Relaxed structures from a DFT study of N2 adsorbed on Si-terminated NbSi2(10-12)

They can include metastable forms and reference structures, such as a clean host or a free molecule. Learned potentials proposed many of the starting structures, and made any amorphous part.

A slab (N2Nb27Si60), relaxed in rev-vdW-DF2 with the first 45 atoms held:
89
Lattice="14.3393 0 0 -4.658 10.7008 0 0 0 25" pbc="T T F"
Si 10.837 1.617 6
Si 6.56 2.243 6.037
Si -0.275 5.184 6
Si 9.787 5.81 6.037
Si 2.952 8.751 6
Si -1.325 9.377 6.037
Si 13.782 0.504 6.487
Si 2.67 4.071 6.487
Si 5.897 7.638 6.487
Nb 8.364 0.541 6.881
Si 4.105 1.081 6.863
Nb 11.592 4.108 6.881
Si 7.332 4.648 6.863
Nb 0.479 7.674 6.881
Si 10.559 8.215 6.863
Nb 0.284 2.986 7.313
Nb 3.511 6.553 7.313
Nb 6.738 10.12 7.313
Nb 1.702 0.082 7.744
Nb 4.929 3.648 7.744
Nb 8.156 7.215 7.744
Si 9.119 3.031 7.763
Si -1.993 6.598 7.763
Si 1.234 10.165 7.763
Si 12.238 1.901 8.138
Si 1.126 5.468 8.138
Si 4.353 9.035 8.138
Si 6.803 2.023 8.588
Si 2.526 2.649 8.626
Si 10.03 5.59 8.588
Si 5.753 6.216 8.626
Si -1.082 9.157 8.588
Si 8.981 9.783 8.626
Si 9.748 0.911 9.076
Si -1.364 4.478 9.076
Si 1.863 8.045 9.076
Nb 4.331 0.947 9.47
Si 0.071 1.487 9.451
Nb 7.558 4.514 9.47
Si 3.298 5.054 9.451
Nb 10.785 8.081 9.47
Si 6.525 8.621 9.451
Nb 10.589 3.393 9.901
Nb -0.523 6.96 9.901
Nb 2.704 10.526 9.901
Nb 12.006 0.491 10.309
Nb 0.888 4.063 10.304
Si 8.309 6.984 10.327
Nb 4.122 7.628 10.311
Si -2.803 10.553 10.322
Si 5.101 3.427 10.352
Si 8.206 2.307 10.727
Si 11.448 5.87 10.708
Si 0.336 9.439 10.711
Si 2.707 2.408 11.193
Si 12.838 3.069 11.176
Si 1.717 6.643 11.186
Si 4.945 10.204 11.182
Si 5.934 5.969 11.253
Si 9.18 9.561 11.255
Si 5.701 1.334 11.735
Si 8.935 4.865 11.72
Si -2.173 8.456 11.704
Nb 0.307 1.38 12.031
Nb 3.51 4.945 12.034
Nb 6.759 8.524 12.03
Si 10.482 1.876 12.194
Si -0.646 5.463 12.21
Si 2.575 9.028 12.212
Nb 3.354 0.195 12.41
Nb 9.823 7.334 12.407
Nb 6.576 3.774 12.533
Si 12.278 0.226 12.949
Nb 7.967 0.874 12.873
Si 1.158 3.781 12.94
Nb 11.203 4.45 12.861
Nb 0.079 8.02 12.867
Si 4.368 7.337 12.953
Si 7.465 6.27 13.142
Si 4.056 2.631 13.178
Si -3.677 9.769 13.205
Si 12.824 2.603 13.571
Si 9.001 3.241 13.597
Si 1.665 6.146 13.581
Si -2.184 6.859 13.601
Si 4.903 9.699 13.575
Si 1.042 10.412 13.605
N 6.222 3.828 14.734
N 6.052 3.89 15.836

A slab (N2Nb27Si60), relaxed in rev-vdW-DF2 with the first 45 atoms held:
89
Lattice="14.3393 0 0 -4.658 10.7008 0 0 0 25" pbc="T T F"
Si 10.837 1.617 6
Si 6.56 2.243 6.037
Si -0.275 5.184 6
Si 9.787 5.81 6.037
Si 2.952 8.751 6
Si -1.325 9.377 6.037
Si 13.782 0.504 6.487
Si 2.67 4.071 6.487
Si 5.897 7.638 6.487
Nb 8.364 0.541 6.881
Si 4.105 1.081 6.863
Nb 11.592 4.108 6.881
Si 7.332 4.648 6.863
Nb 0.479 7.674 6.881
Si 10.559 8.215 6.863
Nb 0.284 2.986 7.313
Nb 3.511 6.553 7.313
Nb 6.738 10.12 7.313
Nb 1.702 0.082 7.744
Nb 4.929 3.648 7.744
Nb 8.156 7.215 7.744
Si 9.119 3.031 7.763
Si -1.993 6.598 7.763
Si 1.234 10.165 7.763
Si 12.238 1.901 8.138
Si 1.126 5.468 8.138
Si 4.353 9.035 8.138
Si 6.803 2.023 8.588
Si 2.526 2.649 8.626
Si 10.03 5.59 8.588
Si 5.753 6.216 8.626
Si -1.082 9.157 8.588
Si 8.981 9.783 8.626
Si 9.748 0.911 9.076
Si -1.364 4.478 9.076
Si 1.863 8.045 9.076
Nb 4.331 0.947 9.47
Si 0.071 1.487 9.451
Nb 7.558 4.514 9.47
Si 3.298 5.054 9.451
Nb 10.785 8.081 9.47
Si 6.525 8.621 9.451
Nb 10.589 3.393 9.901
Nb -0.523 6.96 9.901
Nb 2.704 10.526 9.901
Nb 12.006 0.494 10.309
Si 5.088 3.436 10.318
Nb 0.895 4.066 10.315
Si 8.308 6.991 10.319
Nb 4.118 7.63 10.313
Si -2.799 10.561 10.32
Si 8.221 2.306 10.707
Si 11.446 5.871 10.71
Si 0.337 9.438 10.746
Si 2.727 2.437 11.248
Si 12.838 3.064 11.181
Si 1.722 6.653 11.177
Si 9.182 9.569 11.248
Si 4.951 10.202 11.179
Si 5.958 6.004 11.255
Si 5.722 1.349 11.672
Si 8.932 4.896 11.713
Si -2.157 8.47 11.713
Nb 0.313 1.382 12.035
Nb 3.543 4.95 12.031
Nb 6.766 8.519 12.038
Si 10.463 1.895 12.211
Si -0.641 5.45 12.208
Si 2.577 9.044 12.234
Nb 3.355 0.225 12.409
Nb 6.586 3.779 12.405
Nb 9.809 7.345 12.397
Si 12.279 0.216 12.945
Nb 7.969 0.892 12.864
Nb 11.191 4.435 12.86
Si 4.389 7.37 12.944
Si 1.156 3.757 12.955
Nb 0.095 8.015 12.972
Si 4.204 2.643 13.2
Si 7.424 6.203 13.214
Si -3.686 9.771 13.202
Si 1.719 6.101 13.533
Si -2.243 6.812 13.536
Si 12.792 2.578 13.577
Si 8.916 3.296 13.604
Si 4.936 9.749 13.576
Si 1.033 10.528 13.581
N -0.016 8.259 15.161
N -0.065 8.36 16.272

A slab (N2Nb27Si60), relaxed in rev-vdW-DF2 with the first 45 atoms held:
89
Lattice="14.3393 0 0 -4.658 10.7008 0 0 0 25" pbc="T T F"
Si 10.837 1.617 6
Si 6.56 2.243 6.037
Si -0.275 5.184 6
Si 9.787 5.81 6.037
Si 2.952 8.751 6
Si -1.325 9.377 6.037
Si 13.782 0.504 6.487
Si 2.67 4.071 6.487
Si 5.897 7.638 6.487
Nb 8.364 0.541 6.881
Si 4.105 1.081 6.863
Nb 11.592 4.108 6.881
Si 7.332 4.648 6.863
Nb 0.479 7.674 6.881
Si 10.559 8.215 6.863
Nb 0.284 2.986 7.313
Nb 3.511 6.553 7.313
Nb 6.738 10.12 7.313
Nb 1.702 0.082 7.744
Nb 4.929 3.648 7.744
Nb 8.156 7.215 7.744
Si 9.119 3.031 7.763
Si -1.993 6.598 7.763
Si 1.234 10.165 7.763
Si 12.238 1.901 8.138
Si 1.126 5.468 8.138
Si 4.353 9.035 8.138
Si 6.803 2.023 8.588
Si 2.526 2.649 8.626
Si 10.03 5.59 8.588
Si 5.753 6.216 8.626
Si -1.082 9.157 8.588
Si 8.981 9.783 8.626
Si 9.748 0.911 9.076
Si -1.364 4.478 9.076
Si 1.863 8.045 9.076
Nb 4.331 0.947 9.47
Si 0.071 1.487 9.451
Nb 7.558 4.514 9.47
Si 3.298 5.054 9.451
Nb 10.785 8.081 9.47
Si 6.525 8.621 9.451
Nb 10.589 3.393 9.901
Nb -0.523 6.96 9.901
Nb 2.704 10.526 9.901
Nb 12.006 0.494 10.309
Si 5.085 3.424 10.323
Nb 0.894 4.06 10.309
Si 8.312 6.991 10.323
Nb 4.121 7.628 10.308
Si -2.8 10.559 10.323
Si 8.221 2.304 10.712
Si 11.448 5.871 10.712
Si 0.336 9.438 10.712
Si 12.835 3.069 11.182
Si 1.723 6.636 11.181
Si 4.95 10.203 11.183
Si 2.726 2.431 11.257
Si 5.952 5.998 11.256
Si 9.179 9.565 11.257
Si 5.708 1.326 11.71
Si 8.935 4.893 11.71
Si -2.177 8.459 11.71
Nb 0.31 1.384 12.035
Nb 3.537 4.951 12.034
Nb 6.763 8.517 12.036
Si 10.461 1.902 12.216
Si -0.65 5.468 12.216
Si 2.576 9.036 12.214
Nb 3.357 0.204 12.409
Nb 6.584 3.771 12.409
Nb 9.811 7.338 12.409
Si 12.266 0.227 12.946
Nb 7.966 0.886 12.867
Si 1.155 3.795 12.945
Nb 11.193 4.454 12.866
Si 4.379 7.362 12.941
Nb 0.081 8.021 12.867
Si 4.204 2.639 13.208
Si 7.429 6.205 13.208
Si -3.681 9.771 13.207
Si 12.813 2.602 13.577
Si 8.919 3.297 13.606
Si 1.705 6.172 13.576
Si -2.193 6.864 13.605
Si 4.926 9.733 13.579
Si 1.034 10.431 13.606
N 4.969 6.284 16.371
N 4.292 5.474 16.68

A slab (N2Nb27Si60), relaxed in rev-vdW-DF2 with the first 45 atoms held:
89
Lattice="14.3393 0 0 -4.658 10.7008 0 0 0 25" pbc="T T F"
Si 10.837 1.617 6
Si 6.56 2.243 6.037
Si -0.275 5.184 6
Si 9.787 5.81 6.037
Si 2.952 8.751 6
Si -1.325 9.377 6.037
Si 13.782 0.504 6.487
Si 2.67 4.071 6.487
Si 5.897 7.638 6.487
Nb 8.364 0.541 6.881
Si 4.105 1.081 6.863
Nb 11.592 4.108 6.881
Si 7.332 4.648 6.863
Nb 0.479 7.674 6.881
Si 10.559 8.215 6.863
Nb 0.284 2.986 7.313
Nb 3.511 6.553 7.313
Nb 6.738 10.12 7.313
Nb 1.702 0.082 7.744
Nb 4.929 3.648 7.744
Nb 8.156 7.215 7.744
Si 9.119 3.031 7.763
Si -1.993 6.598 7.763
Si 1.234 10.165 7.763
Si 12.238 1.901 8.138
Si 1.126 5.468 8.138
Si 4.353 9.035 8.138
Si 6.803 2.023 8.588
Si 2.526 2.649 8.626
Si 10.03 5.59 8.588
Si 5.753 6.216 8.626
Si -1.082 9.157 8.588
Si 8.981 9.783 8.626
Si 9.748 0.911 9.076
Si -1.364 4.478 9.076
Si 1.863 8.045 9.076
Nb 4.331 0.947 9.47
Si 0.071 1.487 9.451
Nb 7.558 4.514 9.47
Si 3.298 5.054 9.451
Nb 10.785 8.081 9.47
Si 6.525 8.621 9.451
Nb 10.589 3.393 9.901
Nb -0.523 6.96 9.901
Nb 2.704 10.526 9.901
Nb 12.004 0.489 10.307
Nb 0.891 4.068 10.309
Si 8.312 6.986 10.327
Nb 4.123 7.63 10.313
Si -2.81 10.552 10.316
Si 5.1 3.434 10.35
Si 8.209 2.311 10.719
Si 11.443 5.878 10.704
Si 0.338 9.427 10.722
Si 2.726 2.425 11.166
Si 12.845 3.061 11.16
Si 1.727 6.633 11.197
Si 4.956 10.178 11.151
Si 5.934 5.964 11.259
Si 9.174 9.558 11.258
Si 5.699 1.27 11.583
Si 8.925 4.858 11.742
Si -2.178 8.46 11.718
Nb 0.314 1.379 12.038
Nb 3.533 4.937 12.049
Nb 6.756 8.505 12.045
Si 10.48 1.887 12.173
Si -0.642 5.467 12.219
Si 2.569 9.051 12.246
Nb 3.318 0.234 12.411
Nb 9.805 7.325 12.412
Nb 6.556 3.652 12.598
Nb 11.225 4.464 12.844
Si 12.266 0.261 12.941
Nb 7.931 0.936 12.884
Nb 0.083 8.002 12.878
Si 1.182 3.772 12.951
Si 4.353 7.374 12.954
Si 7.417 6.226 13.191
Si -3.695 9.762 13.208
Si 3.919 2.649 13.265
Si 12.899 2.675 13.564
Si 1.641 6.116 13.598
Si -2.189 6.875 13.618
Si 4.965 9.787 13.561
Si 0.886 10.438 13.595
Si 9.1 3.271 13.665
N 6.41 2.273 14.067
N 6.448 1.112 14.553
